Relaxed point defects in Ca3Te2As2Mg2 (P-3m1)

Each is one defect in a periodic cell, named by the atoms that it adds and removes. Nearby atoms may have rearranged, and its site needn't be the most stable one. Unless it was free, the lattice is the bulk crystal's, which may come from another functional.

One Te vacancy (As14Ca21Mg14Te13), relaxed in r2SCAN+rVV10:
62
Lattice="8.7464 7.5746 0 -6.5598 -18.9365 0 -8.7464 -7.5746 -14.7068" pbc="T T T"
Ca -13.178 -22.754 -14.701
Ca -10.938 -18.951 -14.705
Ca -6.557 -18.87 -14.701
Ca -8.69 -15.185 -14.701
Ca -6.57 -11.351 -14.705
Ca -4.359 -7.571 -14.705
Ca -2.187 -3.787 -14.699
Te -8.72 -20.167 -12.791
Te -10.892 -16.421 -12.792
Te -8.732 -12.663 -12.791
Te -4.401 -12.655 -12.792
Te -6.572 -8.797 -12.792
Te -4.414 -5.043 -12.791
Ca -10.94 -18.95 -10.871
Ca -6.557 -18.862 -10.876
Ca -8.683 -15.189 -10.876
Ca -4.439 -15.184 -10.876
Ca -6.568 -11.349 -10.871
Ca -4.358 -7.574 -10.871
Ca -2.187 -3.787 -10.877
As -10.944 -21.474 -9.128
As -8.758 -17.681 -9.114
As -6.56 -13.873 -9.114
As -4.373 -10.099 -9.123
As -2.17 -6.315 -9.128
As -0.006 -2.509 -9.128
As 2.199 1.256 -9.114
Mg -8.757 -20.203 -8.304
Mg -6.56 -16.412 -8.32
Mg -4.373 -12.624 -8.301
Mg -2.187 -8.837 -8.301
Mg -4.364 -5.057 -8.304
Mg 0.002 -5.038 -8.304
Mg 2.187 -1.263 -8.301
Mg -8.749 -17.678 -6.404
Mg -6.562 -13.882 -6.404
Mg -2.189 -13.891 -6.409
Mg -4.373 -10.099 -6.406
Mg -2.182 -6.312 -6.409
Mg -0.003 -2.521 -6.409
Mg 2.191 1.262 -6.404
As -8.751 -20.203 -5.585
As -6.56 -16.412 -5.598
As -4.373 -12.624 -5.585
As -2.187 -8.837 -5.585
As -0.001 -5.044 -5.585
As 2.187 -1.263 -5.585
As 4.379 2.523 -5.585
Ca -4.374 -15.148 -3.835
Ca -2.192 -11.375 -3.828
Ca -0.001 -7.576 -3.835
Ca -2.187 -3.787 -3.817
Ca 2.178 -3.776 -3.828
Ca 0.002 0 -3.835
Ca 4.387 0.002 -3.828
Te -2.202 -13.902 -1.891
Te -0.003 -10.104 -1.916
Te -2.166 -6.318 -1.891
Te 2.184 -6.307 -1.916
Te -0.005 -2.504 -1.891
Te 4.373 -2.525 -1.903
Te 2.192 1.262 -1.916
